Relaxed structures from a DFT study of As on Ga's site at the inversion domain boundary of the type IDB* on (10-10) in GaN (P63mc)

They can include metastable forms and reference structures, such as a clean host or a free molecule. Learned potentials proposed many of the starting structures, and made any amorphous part.

A guest at one site (AsGa143N144), relaxed in r2SCAN:
288
Lattice="9.551 0 0 0 10.3685 0 0 0 33.1744" pbc="T T T"
N 0.001 3.168 0.847
N 3.182 3.176 0.881
N 6.372 3.176 0.881
Ga 0.001 5.137 0.868
Ga 3.188 5.135 0.872
Ga 6.366 5.135 0.872
N 3.179 8.372 0.891
N 6.374 8.372 0.891
As 0.002 10.318 0.861
Ga 3.186 10.321 0.865
Ga 6.368 10.321 0.865
N 0.001 8.327 0.968
N 4.777 0.584 1.801
Ga 4.777 2.539 1.794
Ga 1.585 2.554 1.793
Ga 7.969 2.554 1.793
N 1.598 5.753 1.809
N 4.777 5.77 1.804
N 7.956 5.752 1.809
Ga 1.622 7.697 1.838
Ga 4.777 7.725 1.8
Ga 7.932 7.697 1.838
N 1.592 0.565 1.878
N 7.963 0.565 1.878
N 1.59 3.164 3.641
N 4.777 3.17 3.638
N 7.964 3.164 3.641
Ga 4.777 5.124 3.641
Ga 7.96 5.118 3.65
N 4.777 8.354 3.646
Ga 4.777 10.309 3.647
Ga 1.594 5.119 3.65
N 1.599 8.346 3.668
N 7.955 8.346 3.668
Ga 1.601 10.293 3.711
Ga 7.953 10.293 3.71
N 0.001 0.573 4.591
N 3.197 0.578 4.584
N 6.357 0.578 4.584
Ga 0.001 2.524 4.561
Ga 3.187 2.527 4.554
Ga 6.367 2.527 4.554
N 0.001 5.754 4.567
N 3.187 5.757 4.566
N 6.367 5.757 4.566
Ga 0.001 7.7 4.57
Ga 3.194 7.705 4.57
Ga 6.36 7.705 4.57
N 0.001 3.178 6.398
N 3.185 3.179 6.395
N 6.369 3.179 6.395
Ga 0.001 5.122 6.417
Ga 3.186 5.123 6.415
Ga 6.368 5.123 6.415
N 0.001 8.362 6.405
N 3.188 8.364 6.405
N 6.366 8.364 6.405
Ga 0.001 10.307 6.438
Ga 3.192 10.309 6.43
Ga 6.362 10.309 6.43
N 1.597 0.569 7.302
N 4.777 0.572 7.308
N 7.957 0.569 7.302
Ga 1.595 2.551 7.287
Ga 4.777 2.552 7.287
Ga 7.959 2.551 7.287
N 1.594 5.753 7.294
N 4.777 5.753 7.296
N 7.96 5.753 7.294
Ga 1.595 7.734 7.289
Ga 4.777 7.734 7.294
Ga 7.959 7.734 7.289
Ga 1.594 0.644 9.248
Ga 7.959 0.644 9.248
N 1.594 2.625 9.23
N 4.777 2.627 9.231
N 7.96 2.625 9.23
Ga 1.593 5.825 9.242
Ga 4.777 5.824 9.244
Ga 7.96 5.825 9.242
N 1.594 7.807 9.232
N 4.777 7.806 9.235
N 7.96 7.807 9.232
Ga 4.777 0.646 9.251
N 0.001 0.013 10.127
N 3.185 0.013 10.13
N 6.369 0.013 10.13
Ga 0.001 3.254 10.112
Ga 3.185 3.254 10.113
Ga 6.369 3.254 10.113
N 0.001 5.198 10.125
N 3.185 5.198 10.127
N 6.369 5.198 10.127
Ga 0.001 8.437 10.112
Ga 3.185 8.437 10.114
Ga 6.369 8.437 10.114
Ga 0.001 0.669 11.968
Ga 3.185 0.669 11.97
Ga 6.369 0.669 11.97
N 0.001 2.618 11.956
N 3.185 2.618 11.957
N 6.369 2.618 11.957
Ga 0.001 5.853 11.966
Ga 3.185 5.853 11.967
Ga 6.369 5.853 11.967
N 0.001 7.802 11.957
N 3.185 7.802 11.958
N 6.369 7.802 11.958
N 1.593 0.026 12.875
N 4.777 0.026 12.876
N 7.961 0.026 12.875
Ga 1.593 3.257 12.873
Ga 4.777 3.257 12.873
Ga 7.961 3.257 12.873
N 1.593 5.211 12.874
N 4.777 5.211 12.874
N 7.961 5.211 12.874
Ga 1.593 8.441 12.873
Ga 4.777 8.441 12.874
Ga 7.961 8.441 12.873
Ga 1.593 0.67 14.713
Ga 4.777 0.67 14.714
Ga 7.961 0.67 14.713
N 1.593 2.622 14.71
N 4.777 2.622 14.71
N 7.961 2.622 14.71
Ga 1.593 5.854 14.713
Ga 4.777 5.854 14.713
Ga 7.961 5.854 14.713
N 1.593 7.806 14.71
N 4.777 7.806 14.711
N 7.961 7.806 14.71
N 0.001 0.031 15.625
N 3.185 0.031 15.626
N 6.369 0.031 15.626
Ga 0.001 3.263 15.627
Ga 3.185 3.263 15.628
Ga 6.369 3.262 15.628
N 0.001 5.215 15.626
N 3.185 5.215 15.627
N 6.369 5.215 15.627
Ga 0.001 8.447 15.627
Ga 3.185 8.447 15.628
Ga 6.369 8.447 15.628
Ga 0.001 0.673 17.463
Ga 3.185 0.673 17.464
Ga 6.369 0.673 17.464
N 0.001 2.626 17.463
N 3.185 2.626 17.463
N 6.369 2.626 17.463
Ga 0.001 5.857 17.465
Ga 3.185 5.857 17.465
Ga 6.369 5.857 17.465
N 0.001 7.81 17.462
N 3.185 7.81 17.463
N 6.369 7.81 17.463
N 1.593 0.035 18.376
N 4.777 0.035 18.376
N 7.961 0.035 18.376
Ga 1.593 3.268 18.38
Ga 4.777 3.267 18.38
Ga 7.961 3.268 18.38
N 1.593 5.22 18.379
N 4.777 5.22 18.379
N 7.961 5.22 18.379
Ga 1.593 8.451 18.379
Ga 4.777 8.451 18.379
Ga 7.961 8.451 18.379
Ga 1.592 0.676 20.215
Ga 4.777 0.676 20.216
Ga 7.962 0.676 20.215
N 1.593 2.63 20.216
N 4.777 2.63 20.216
N 7.961 2.63 20.216
Ga 1.593 5.86 20.219
Ga 4.777 5.86 20.22
Ga 7.961 5.86 20.219
N 1.592 7.814 20.215
N 4.777 7.814 20.216
N 7.962 7.814 20.215
N 0.001 0.041 21.128
N 3.183 0.04 21.124
N 6.37 0.04 21.124
Ga 0.001 3.276 21.128
Ga 3.185 3.275 21.126
Ga 6.369 3.275 21.126
N 0.001 5.225 21.133
N 3.185 5.224 21.132
N 6.369 5.224 21.132
Ga 0.001 8.46 21.127
Ga 3.184 8.46 21.124
Ga 6.37 8.46 21.124
Ga 0.001 0.682 22.975
Ga 3.183 0.682 22.969
Ga 6.371 0.682 22.969
N 0.001 2.627 22.967
N 3.184 2.626 22.965
N 6.37 2.626 22.965
Ga 0.001 5.866 22.981
Ga 3.184 5.865 22.979
Ga 6.37 5.865 22.979
N 0.001 7.81 22.965
N 3.182 7.808 22.962
N 6.372 7.808 22.962
N 4.777 0.046 23.828
N 1.593 0.053 23.848
N 7.96 0.053 23.848
Ga 4.777 8.435 23.842
Ga 1.593 3.259 23.855
Ga 4.777 3.26 23.85
Ga 7.961 3.259 23.855
N 1.593 5.24 23.86
N 4.777 5.241 23.856
N 7.961 5.24 23.86
Ga 1.593 8.442 23.852
Ga 7.961 8.442 23.852
Ga 1.594 0 25.795
Ga 7.96 0 25.795
N 1.593 3.202 25.799
N 4.777 3.204 25.792
N 7.961 3.202 25.799
Ga 1.592 5.181 25.808
Ga 4.777 5.18 25.804
Ga 7.961 5.181 25.808
N 1.594 8.385 25.798
N 4.777 8.381 25.787
N 7.96 8.385 25.798
Ga 4.777 10.365 25.766
N 0.001 0.633 26.67
N 3.2 0.631 26.651
N 6.354 0.631 26.65
Ga 0.001 2.575 26.681
Ga 3.188 2.574 26.675
Ga 6.366 2.574 26.675
N 0.001 5.816 26.695
N 3.186 5.812 26.691
N 6.368 5.812 26.691
Ga 0.001 7.762 26.682
Ga 3.187 7.754 26.674
Ga 6.366 7.754 26.674
Ga 0.001 0.001 28.521
N 0.001 3.217 28.53
N 3.19 3.219 28.519
N 6.364 3.219 28.519
Ga 0.001 5.166 28.538
Ga 3.185 5.165 28.534
Ga 6.369 5.165 28.534
N 0.001 8.412 28.528
N 3.193 8.392 28.522
N 6.361 8.392 28.522
Ga 3.212 10.343 28.484
Ga 6.342 10.343 28.484
N 1.646 0.622 29.349
N 7.908 0.622 29.349
N 4.777 0.623 29.439
Ga 1.598 2.57 29.438
Ga 4.777 2.579 29.438
Ga 7.956 2.57 29.438
N 1.594 5.825 29.443
N 7.959 5.825 29.443
Ga 1.593 7.776 29.439
Ga 4.777 7.758 29.446
Ga 7.961 7.776 29.439
N 4.777 5.805 29.456
Ga 1.602 0.007 31.198
Ga 7.952 0.006 31.198
N 4.777 3.206 31.291
N 1.63 3.265 31.266
N 7.924 3.265 31.266
Ga 1.606 5.194 31.28
Ga 4.777 5.161 31.29
Ga 7.948 5.194 31.28
N 1.593 8.409 31.297
N 4.777 8.4 31.294
N 7.961 8.409 31.297
Ga 4.777 10.354 31.279
N 0.001 0.813 31.692
Ga 0.001 2.617 32.11
N 3.174 0.612 32.21
N 6.38 0.612 32.21
Ga 3.179 2.571 32.196
Ga 6.375 2.571 32.196
N 0.001 5.816 32.219
N 3.192 5.81 32.223
N 6.361 5.81 32.223
Ga 0.001 7.77 32.211
Ga 3.185 7.76 32.208
Ga 6.369 7.76 32.208
